Relaxed structures: amorphous Si64Al25P11 oxide

A learned potential made each cell by melting and quenching, and DFT then relaxed it at 0 K.

A cell of the glass, with its volume free (Al8O66P4Si22), relaxed in r2SCAN+rVV10:
100
Lattice="11.3869 0 0 0 11.3869 0 0 0 11.3869" pbc="T T T"
O 9.053 0.531 0.111
Si 5.304 9.356 0.113
O 7.704 2.726 0.17
O 3.918 5.419 0.271
Si 11.041 6.578 0.393
Si 9.316 10.33 0.378
O 3.856 9.931 0.505
O 10.903 10.209 0.652
O 10.244 5.329 1.033
O 0.943 0.999 1.08
Al 1.086 2.712 1.086
O 6.232 9.644 1.419
O 0.235 7.487 1.651
Si 0.478 10.999 1.673
Si 7.601 2.946 1.77
Al 3.25 5.519 1.835
O 8.746 9.867 1.838
O 11.022 3.209 1.946
O 2.82 7.333 1.906
O 2.589 2.986 2.026
O 1.746 10.049 1.969
Si 3.338 10.289 1.98
O 3.665 0.508 2.239
O 6.138 3.464 2.228
O 8.679 4.005 2.291
P 10.199 4.446 2.341
O 1.529 5.445 2.393
P 1.449 6.988 2.493
O 7.799 1.552 2.563
Si 7.337 9.684 2.555
Si 3.05 1.793 2.964
O 4.264 5.038 3.14
O 3.998 9.488 3.187
O 11.284 11.242 3.238
O 7.245 8.299 3.448
Si 5.249 3.882 3.498
O 10.459 5.127 3.6
O 7.213 10.774 3.752
O 4.363 2.41 3.937
O 1.263 7.529 3.882
Si 7.676 0.909 4.025
O 1.954 1.356 4.09
Si 0.953 0.133 4.428
O 9.1 1.151 4.774
O 6.085 4.131 4.865
P 6.914 8.076 4.935
Al 3.863 9.78 4.859
O 1.803 10.212 4.857
O 6.558 1.533 5.018
O 6.916 6.555 5.064
O 4.433 11.358 5.213
Si 4.97 1.445 5.292
Al 1.43 8.496 5.278
O 5.489 8.6 5.272
O 7.949 8.685 5.838
O 0.139 0.527 5.868
Si 5.998 5.403 5.867
O 4.499 5.955 5.935
O 3.097 8.511 5.95
Si 9.872 0.814 6.122
O 0.045 8.183 6.218
Al 4.461 7.583 6.486
O 4.437 2.187 6.615
O 9.422 10.89 6.835
O 9.86 2.118 7.158
O 6.674 5.302 7.332
Al 8.409 9.584 7.282
O 2.545 0.456 7.364
Al 0.96 11.319 7.603
O 5.496 7.658 7.838
Si 11.31 8.414 7.795
Si 3.705 1.426 7.893
O 6.999 10.317 7.95
O 0.73 9.747 8.141
O 9.675 8.562 8.187
P 10.58 2.135 8.546
O 0.242 3.24 8.512
Si 6.356 6.449 8.503
O 4.893 0.582 8.597
O 0.626 7.203 8.613
O 11.292 0.812 8.72
O 2.936 2.527 8.817
O 2.039 4.975 8.886
Si 6.252 11.191 9.063
O 7.685 7.036 9.152
Si 1.73 3.47 9.351
Si 1.676 6.41 9.549
O 7.261 1.003 9.565
O 9.527 2.371 9.636
O 5.402 5.728 9.594
O 3.101 7.147 9.779
Al 8.931 8.018 9.778
O 5.856 10.23 10.285
Si 8.337 1.613 10.568
Si 4.395 6.51 10.595
O 8.649 9.544 10.555
O 10.058 7.335 10.835
O 1.354 3.249 10.863
O 0.966 6.111 10.969
O 5.235 7.779 11.2

A cell of the glass, with its volume free (Al9O65P3Si22), relaxed in r2SCAN+rVV10:
99
Lattice="11.4436 0 0 0 11.4436 0 0 0 11.4436" pbc="T T T"
O 10.652 9.218 0.031
O 1.716 10.168 0.179
O 2.161 1.288 0.263
O 4.827 1.368 0.281
Si 7.08 6.849 0.313
O 1.223 7.547 0.293
Si 9.041 2.144 0.371
O 7.368 1.842 0.744
O 7.731 5.449 0.666
Si 0.758 8.999 0.705
O 10.415 6.27 0.83
O 1.39 4.622 0.87
O 9.603 3.432 1.062
Si 2.973 4.464 1.054
O 9.453 0.708 1.186
Si 3.465 1.535 1.172
Al 0.718 6.158 1.23
Al 9.197 5.088 1.428
O 3.395 3.041 1.721
O 6.858 7.823 1.739
O 7.418 10.288 1.678
Al 7.761 0.53 1.968
O 3.566 5.613 2.055
O 9.254 8.653 2.215
O 3.51 0.441 2.342
O 0.372 9.041 2.309
P 7.703 8.952 2.347
O 1.213 6.467 2.901
O 8.882 5.673 3.017
Si 2.769 6.291 3.278
Si 10.544 8.901 3.28
O 7.257 1.262 3.406
O 3.515 7.644 3.699
O 7.532 9.093 3.822
O 4.612 10.053 3.89
Si 3.643 11.366 3.855
O 10.36 10.312 4.014
O 10.363 7.522 4.291
Si 9.25 6.185 4.434
O 2.213 10.849 4.448
O 2.87 5.172 4.506
Si 4.322 8.642 4.696
O 4.145 1.16 4.755
Si 7.625 1.513 4.958
O 8.869 0.529 5.229
O 0.056 1.091 5.202
O 8.289 2.984 5.204
O 9.993 5.019 5.26
O 5.621 8.037 5.322
Si 10.343 11.382 5.253
O 8.102 6.812 5.416
Al 7.249 8.418 5.4
O 0.796 8.855 5.357
O 1.348 3.528 5.528
Si 1.999 9.841 5.715
P 2.051 4.902 5.78
Al 0.058 7.4 5.788
O 1 5.982 5.924
O 3.338 8.98 5.941
O 6.412 1.133 5.966
Si 4.826 1.519 6.197
Si 0.501 2.289 6.241
Si 9.309 3.808 6.175
O 5.898 5.607 6.484
O 7.892 9.545 6.503
O 4.736 3.027 6.607
O 10.369 10.589 6.663
O 10.549 2.926 6.75
O 2.947 4.922 6.975
Al 7.469 5.868 6.983
O 10.374 7.437 7.078
O 1.725 10.641 7.077
Al 4.718 4.632 7.223
O 3.962 0.639 7.308
O 8.49 4.516 7.329
O 1.474 1.741 7.399
Si 8.953 10.289 7.414
Si 2.421 0.461 7.805
O 8.437 0.239 8.081
O 8.128 7.082 8.114
P 9.521 7.649 8.319
O 9.403 9.187 8.576
O 5.026 4.93 8.884
O 2.315 0.181 9.39
O 10.269 7.09 9.516
Si 8.109 0.708 9.584
O 6.594 1.284 9.761
O 9.061 1.949 10.209
Si 5.129 4.979 10.441
O 8.463 10.902 10.527
O 11.363 0.294 10.636
Si 1.507 0.136 10.789
O 6.03 3.674 10.918
O 5.709 6.426 11.008
Si 6.094 2.1 11.078
O 3.679 4.693 11.079
O 8.161 7.805 11.052
Al 9.867 7.57 11.154
Al 10.005 10.907 11.284

A cell of the glass, with its volume free (Al8O64P4Si21), relaxed in r2SCAN+rVV10:
97
Lattice="11.2372 0 0 0 11.2372 0 0 0 11.2372" pbc="T T T"
Si 8.911 10.662 0.055
Si 0.636 11.055 0.206
O 11.131 4.861 0.33
O 10.467 10.316 0.413
O 1.841 10.068 0.452
Si 4.551 2.038 0.655
O 6.683 7.464 0.823
Si 2.902 9.001 1.041
O 8.126 3.069 1.098
Si 6.042 6.064 1.132
O 9.323 7.465 1.305
O 4.769 0.619 1.372
O 0.748 0.965 1.372
O 4.476 6.057 1.413
O 8.201 10.793 1.524
O 4.225 3.223 1.684
O 1.974 7.894 1.805
Al 0.442 4.747 2.002
O 2.117 5.286 2.223
Al 3.825 4.767 2.344
O 3.731 9.636 2.276
O 9.826 1.648 2.518
O 6.671 5.26 2.452
Si 8.421 2.414 2.565
O 0.043 6.375 2.693
Si 4.647 10.886 2.654
Si 11.165 0.797 2.769
Si 9.751 7.108 2.766
Si 1.707 6.782 2.892
Si 7.548 10.986 2.973
O 7.322 1.362 3.098
O 6.093 10.323 3.118
O 10.926 10.515 3.263
O 0.262 3.767 3.395
O 8.479 3.631 3.597
Si 7.671 5.025 3.675
O 8.81 6.142 3.658
O 10.045 8.242 3.837
O 3.982 0.493 3.87
O 2.718 2.908 4.015
O 0.729 1.319 4.051
O 4.208 5.141 4.082
O 8.507 10.415 4.186
Si 9.977 9.744 4.306
Si 1.121 2.843 4.375
O 2.219 6.876 4.377
Si 3.801 1.855 4.678
O 5.199 2.697 4.73
Si 5.238 4.286 5.035
O 6.734 4.903 5.011
Al 3.266 6.091 5.603
O 10.562 9.587 5.872
O 1 2.937 6.004
O 3.22 1.523 6.161
O 4.483 7.238 6.231
O 4.416 4.578 6.404
Si 1.835 1.88 6.939
O 2.102 5.702 6.898
O 0.371 7.578 7.155
P 10.588 8.736 7.18
O 0.969 0.55 7.272
O 6.771 7.547 7.264
O 9.25 8.133 7.423
P 5.273 7.429 7.538
O 6.503 3.616 7.847
O 8.457 5.159 7.782
O 8.872 2.631 7.865
Si 1.347 6.504 8.04
Al 5.001 4.541 8.055
P 7.952 3.809 8.198
Al 8.166 6.942 8.182
O 4.73 8.621 8.299
O 11.013 9.728 8.281
O 2.158 2.481 8.391
O 5.142 6.2 8.46
Si 1.05 10.794 8.557
O 2.416 10.045 8.738
O 0.379 5.477 9.059
O 2.226 7.319 9.05
O 4.183 3.824 9.329
Al 3.3 8.663 9.341
Al 9.391 2.189 9.551
Si 2.926 2.97 9.704
O 10.79 3.212 9.758
O 8.053 3.509 9.837
O 8.381 6.804 9.838
O 0.644 0.393 9.908
P 0.383 4.406 10.18
O 8.941 0.824 10.439
O 1.83 3.965 10.457
O 8.245 9.427 10.575
O 3.342 1.856 10.795
O 3.747 8.563 11.013
O 5.946 2.34 11.083
Si 7.049 3.495 11.207
O 6.431 4.952 11.208
Al 8.17 7.797 11.213

A cell of the glass, with its volume free (Al9O65P3Si22), relaxed in r2SCAN+rVV10:
99
Lattice="11.0308 0 0 0 11.0308 0 0 0 11.0308" pbc="T T T"
O 9.044 6.26 0.001
Al 6.027 1.705 0.161
P 1.496 5.43 0.229
O 2.286 4.124 0.483
Si 9.27 1.681 0.8
Si 9.651 9.718 0.929
O 9.092 0.174 1.374
Si 5.775 5.529 1.424
Si 1.559 10.394 1.436
O 0.806 5.937 1.47
O 0.159 9.615 1.496
O 6.856 4.318 1.592
Al 8.574 6.771 1.573
O 8.867 8.495 1.592
O 2.804 9.35 1.71
O 6.386 1.46 1.811
O 9.21 2.915 1.814
O 6.704 6.95 1.892
O 6.158 9.836 2.221
O 4.455 5.163 2.286
O 1.664 0.553 2.512
O 3.232 2.791 2.486
Si 8.185 3.974 2.572
O 4.572 7.861 2.589
O 8.874 5.429 2.653
Si 5.866 0.33 2.811
Si 6.171 8.326 2.787
P 3.243 8.526 2.939
O 4.241 0.479 2.969
Si 2.925 1.368 3.147
Si 3.53 4.196 3.232
Al 1.147 6.157 3.169
O 2.197 7.524 3.239
O 2.136 4.86 3.643
O 10.772 6.807 3.945
O 7.844 3.222 3.951
O 3.465 9.399 4.148
O 6.531 0.561 4.237
O 6.808 8.303 4.229
O 4.396 3.84 4.571
O 2.374 1.677 4.65
Al 7.626 1.744 4.823
O 5.789 6.03 4.921
O 9.851 8.936 4.913
P 10.027 7.429 5.102
O 8.718 6.735 5.352
Al 6.999 7.113 5.516
O 8.866 0.657 5.589
Si 4.858 4.966 5.636
O 0.65 10.926 5.719
Al 10.04 10.418 5.813
Si 1.921 0.795 5.897
Al 3.699 9.251 5.851
O 3.488 5.622 6.244
O 3.367 10.937 6.229
O 10.949 7.238 6.326
O 7.126 2.128 6.494
O 2.584 8.128 6.494
O 5.147 8.813 6.609
O 5.685 4.334 6.87
Si 2.942 6.759 7.215
Al 8.166 0.654 7.293
O 2.16 1.526 7.341
O 6.839 7.112 7.297
Si 6.043 2.889 7.419
O 4.685 2.043 7.486
O 9.472 10.223 7.547
Si 3.644 0.864 7.618
Si 0.205 7.175 7.919
Si 5.62 7.946 7.873
O 6.74 10.94 7.928
O 1.614 6.372 8.056
O 8.998 1.727 8.385
O 4.228 6.967 8.362
O 0.293 8.663 8.538
O 10.018 6.368 8.571
O 4.137 10.841 8.708
O 0.356 0.25 8.949
O 6.706 3.029 8.904
Si 10.426 9.978 8.875
Si 5.739 10.481 9.092
O 5.803 8.843 9.201
Si 8.265 2.764 9.316
O 3.585 4.369 9.287
O 9.088 4.109 9.518
O 2.04 2.224 9.834
Si 9.812 5.483 9.905
Al 4.008 5.939 9.882
Si 0.936 1.109 10.19
O 0.355 5.078 10.285
O 9.674 9.745 10.303
Si 3.198 3.243 10.364
O 6.03 0.156 10.469
O 2.488 6.456 10.709
O 7.983 2.051 10.799
O 4.511 2.534 10.925
O 10.691 1.726 11.017
O 5.345 5.896 10.959
O 1.778 11.024 11.022

A cell of the glass, with its volume free (Al8O64P4Si21), relaxed in r2SCAN+rVV10:
97
Lattice="11.2672 0 0 0 11.2672 0 0 0 11.2672" pbc="T T T"
O 2.221 1.476 0.127
O 5.627 3.591 0.095
O 7.166 5.751 0.114
O 9.273 7.284 0.602
O 2.229 8.216 0.607
Si 6.225 4.791 1.012
Al 0.731 4.715 1.134
Si 3.502 9.1 1.118
O 2.434 4.381 1.22
O 3.045 10.602 1.379
Si 2.224 0.711 1.502
O 4.917 5.59 1.524
O 11.06 3.392 1.786
O 0.687 0.424 1.942
O 11.001 6.026 2.044
P 9.793 6.906 2.003
Si 3.549 4.984 2.18
O 7.08 4.226 2.282
O 4.027 8.499 2.549
O 2.966 1.542 2.699
O 8.618 6.243 2.737
O 10.038 8.241 2.691
O 2.788 6.233 2.865
O 4.077 3.853 3.245
Si 10.776 3.255 3.321
Si 0.105 0.333 3.44
Si 8.096 4.821 3.391
O 10.03 10.689 3.454
O 9.336 3.861 3.727
Si 3.354 7.521 3.657
Si 3.682 2.402 3.829
O 10.909 1.799 3.968
O 0.762 4.173 3.989
Si 9.794 9.208 3.999
O 2.104 8.232 4.405
O 1.221 10.96 4.365
O 4.907 1.651 4.558
O 8.303 9.069 4.583
O 7.459 5.255 4.789
O 4.382 6.92 4.782
O 2.51 2.679 5.024
O 10.842 8.745 5.11
O 6.298 10.679 5.056
P 1.66 3.951 5.226
O 2.598 5.142 5.297
Si 5.114 0.392 5.588
Si 1.015 8.209 5.606
Si 7.513 9.872 5.755
Al 2.029 10.911 5.845
O 3.722 10.921 5.765
Si 3.987 5.805 5.916
O 4.926 4.529 6.154
Si 8.07 5.181 6.307
O 0.835 6.812 6.285
O 0.758 3.918 6.425
O 9.584 5.591 6.364
O 8.582 10.993 6.407
O 1.568 9.352 6.696
O 1.217 0.829 6.846
Al 11.216 5.481 6.877
O 5.627 0.918 7.039
O 7.58 3.799 7.013
O 7.062 8.932 6.952
O 6.99 6.158 7.207
O 3.751 6.529 7.323
Al 6.065 4.523 7.432
O 10.197 0.912 7.878
P 8.959 11.165 7.925
Al 7.085 7.699 8.139
P 0.494 0.817 8.176
Si 6.177 0.792 8.538
O 7.826 0.803 8.521
O 0.197 5.393 8.537
Al 1.73 9.381 8.505
O 9.234 9.931 8.645
Al 4.341 6.455 8.929
O 3.399 9.588 8.886
O 0.788 10.805 8.928
O 0.852 2.041 8.954
O 5.302 4.825 9.018
O 5.474 7.924 9.025
O 5.709 2.182 9.23
O 5.74 10.683 9.298
O 8.14 7.295 9.447
O 1.151 8.058 9.394
Si 4.794 9.383 9.614
O 3.344 3.326 9.77
Si 4.908 3.42 9.919
Si 11.131 5.154 10.016
O 3.205 6.503 10.179
Al 1.814 2.691 10.285
O 9.558 5.214 10.395
Si 1.864 7.286 10.589
O 0.538 3.857 10.718
Si 8.481 6.398 10.694
O 0.701 6.187 11.051
O 4.656 9.129 11.22
